Relaxed structures: In0.3125Ga0.6875As0.6875P0.3125/AlAs0.8125P0.1875 on GaAs(001)

Each layer is strained to the substrate's lattice, and an alloy is one quasirandom cell.

A superlattice of the two layers (Al24As38Ga16In8P10), relaxed in r2SCAN:
96
Lattice="7.9917 0 0 0 7.9917 0 0 0 34.1645" pbc="T T T"
Ga 4.011 4.01 0.709
In 4.01 7.962 0.691
In 7.964 7.99 0.738
Ga 7.963 3.989 0.751
As 2.006 3.932 2.115
As 5.97 4.002 2.212
As 2.009 0.07 2.287
As 5.968 7.978 2.361
Ga 2.008 2.041 3.657
Ga 5.972 2.018 3.687
In 2.037 5.952 3.747
Ga 5.941 5.968 3.71
As 0.009 2.003 5.074
As 3.977 2.004 5.112
P 4.11 5.987 5.186
As 7.871 5.988 5.171
Ga 7.976 0.015 6.541
Ga 4.056 4.028 6.492
Ga 7.931 3.974 6.504
Ga 4.011 7.953 6.53
P 5.994 3.909 7.836
As 1.995 4.09 7.814
P 5.994 0.093 7.873
P 1.993 7.878 7.855
Ga 5.991 2.027 9.233
In 2.002 1.971 9.292
Ga 1.95 5.997 9.321
In 6.03 5.974 9.297
As 4.119 2.082 10.759
As 7.871 2.079 10.762
P 0.086 5.915 10.777
As 3.904 5.922 10.782
Ga 7.979 4.037 12.215
In 4.035 0.02 12.292
Ga 4.015 3.988 12.253
In 7.96 7.956 12.254
As 1.994 3.905 13.624
As 6.001 4.04 13.714
As 1.991 0.104 13.826
As 6.006 7.962 13.936
Ga 1.987 2.056 15.215
Ga 6.009 2.054 15.19
In 2.041 5.947 15.23
Ga 5.954 5.947 15.279
As 4.006 2.037 16.612
As 7.988 2.038 16.648
P 4.086 5.972 16.717
As 7.911 5.971 16.719
Al 4.021 4.025 18.049
Al 4.022 7.976 17.993
Al 7.979 0.015 18.05
Al 7.98 3.996 18.111
As 2.021 7.984 19.421
As 5.982 0.009 19.463
As 2.022 4.012 19.462
As 5.981 3.997 19.503
Al 2.011 1.994 20.839
Al 5.988 1.993 20.881
Al 2.043 6.006 20.881
Al 5.956 6.007 20.894
As 0.014 1.997 22.265
As 3.988 1.997 22.268
As 0.007 6 22.264
P 3.996 6 22.252
Al 3.995 4.043 23.621
Al 3.995 7.949 23.62
Al 0.006 0 23.679
Al 0.006 4 23.679
As 2.023 4.003 25.069
As 5.974 4.002 25.063
As 2.023 7.985 25.058
As 5.974 7.986 25.052
Al 2.051 1.99 26.468
Al 5.943 1.99 26.466
Al 2.045 6.001 26.475
Al 5.949 6.001 26.473
As 0.001 1.981 27.834
P 3.996 1.982 27.837
As 0.002 6.008 27.828
P 3.995 6.005 27.834
Al 3.992 3.994 29.128
Al 0.002 4.004 29.207
Al 3.993 7.987 29.185
Al 0.003 7.98 29.268
As 2.021 4.002 30.57
As 5.969 4.008 30.556
As 5.968 7.97 30.645
As 2.022 7.976 30.66
Al 2.001 2.033 32.008
Al 5.984 2.032 31.973
Al 5.935 5.946 32.043
Al 2.052 5.945 32.052
As 4.01 2.092 33.378
As 7.97 2.092 33.379
P 3.998 5.883 33.414
As 7.985 5.89 33.391
